Relaxed structures: In0.6875Ga0.3125As/In0.5625Al0.3125Ga0.125As on In0.625Al0.375As(001)

Each layer is strained to the substrate's lattice, and an alloy is one quasirandom cell.

Bulk In0.5625Al0.3125Ga0.125As, strained in its (001) plane (5 Al, 16 As, 2 Ga and 9 In atoms), relaxed in r2SCAN+rVV10:
32
Lattice="8.3835 0 0 0 8.3835 0 0 0 11.7191" pbc="T T T"
In 4.247 0.022 0.763
In 8.322 0.026 0.76
Ga 4.245 4.17 0.761
In 8.328 4.171 0.755
As 2.2 4.178 2.111
As 2.091 0.006 2.224
As 6.18 4.195 2.309
As 6.284 0.004 2.423
In 2.131 2.129 3.713
Ga 6.247 2.132 3.72
In 2.135 6.249 3.718
Al 6.253 6.26 3.725
As 8.286 2.205 5.103
As 8.277 6.177 5.127
As 4.286 2.096 5.219
As 4.305 6.288 5.243
Al 4.242 0.015 6.575
In 8.329 0.014 6.565
Al 4.239 4.177 6.566
Al 8.332 4.176 6.557
As 2.094 4.186 7.822
As 2.202 -0.001 7.939
As 6.286 4.092 7.965
As 6.172 0.099 8.084
In 2.133 2.132 9.467
Al 6.257 2.134 9.475
In 2.138 6.246 9.461
In 6.256 6.25 9.469
As 8.278 2.098 10.869
As 4.304 2.204 10.984
As 8.381 6.291 10.959
As 4.208 6.181 11.075

A superlattice of the two layers (6 Al, 48 As, 10 Ga and 32 In atoms), relaxed in r2SCAN:
96
Lattice="8.3835 0 0 0 8.3835 0 0 0 35.5112" pbc="T T T"
In 4.225 4.195 0.727
In 8.351 4.193 0.724
Ga 4.229 8.383 0.745
In 8.355 8.381 0.74
As 2.208 0.005 2.168
As 6.182 0.011 2.235
As 2.097 4.191 2.223
As 6.288 4.181 2.29
In 2.14 2.096 3.776
In 6.25 2.093 3.83
In 2.143 6.293 3.765
In 6.253 6.293 3.781
As 0.017 2.088 5.306
As 0.001 6.3 5.26
As 4.18 2.203 5.427
As 4.205 6.191 5.383
In 8.37 4.215 6.837
In 4.209 8.369 6.833
In 8.366 8.364 6.833
Ga 4.209 4.219 6.855
As 2.201 4.291 8.276
As 2.097 8.287 8.332
As 6.286 0.003 8.408
As 6.187 4.193 8.352
In 2.128 2.102 9.73
Ga 6.249 2.094 9.737
Ga 2.135 6.289 9.722
Ga 6.258 6.29 9.728
As 0.008 6.273 11.015
As 8.285 2.108 11.102
As 4.194 6.373 11.127
As 4.285 2.004 11.213
In 4.206 4.211 12.625
In 8.372 4.215 12.621
Ga 4.213 8.359 12.61
In 8.377 8.358 12.614
As 2.097 4.19 14.15
As 2.213 8.379 14.063
As 6.183 8.357 14.076
As 6.289 4.208 14.163
In 6.25 2.076 15.644
In 2.14 2.077 15.678
In 2.142 6.3 15.681
In 6.25 6.3 15.684
As 8.368 2.063 17.162
As 8.376 6.317 17.172
As 4.215 2.175 17.283
As 4.208 6.202 17.295
Ga 4.225 4.186 18.706
In 8.338 4.189 18.687
In 8.332 0 18.751
In 4.23 8.382 18.755
As 2.192 4.2 20.067
As 6.179 4.197 20.234
As 2.088 8.37 20.217
As 6.281 8.382 20.384
In 2.128 2.138 21.651
Ga 6.244 2.137 21.658
In 2.132 6.24 21.7
Al 6.25 6.253 21.667
As 8.283 2.207 23.034
As 8.265 6.175 23.074
As 4.283 2.099 23.15
As 4.313 6.285 23.189
Al 4.241 0.017 24.504
In 8.324 0.018 24.496
Al 4.238 4.175 24.492
Al 8.327 4.173 24.483
As 2.091 4.184 25.731
As 2.2 -0.001 25.861
As 6.283 4.088 25.876
As 6.169 0.1 26.01
In 2.132 2.139 27.376
Al 6.256 2.143 27.381
In 2.138 6.237 27.37
In 6.257 6.241 27.374
As 8.274 2.119 28.764
As 4.306 2.222 28.879
As 8.38 6.273 28.86
As 4.21 6.163 28.974
In 4.25 0.025 30.332
In 8.313 0.03 30.334
Ga 4.247 4.167 30.4
In 8.322 4.169 30.4
As 2.2 4.168 31.75
As 2.091 0.021 31.762
As 6.28 0.002 31.983
As 6.175 4.189 31.964
In 2.13 2.087 33.315
Ga 6.246 2.085 33.328
In 2.134 6.294 33.274
Al 6.252 6.3 33.323
As 8.286 2.101 34.693
As 8.295 6.282 34.677
As 4.283 1.996 34.81
As 4.283 6.391 34.795
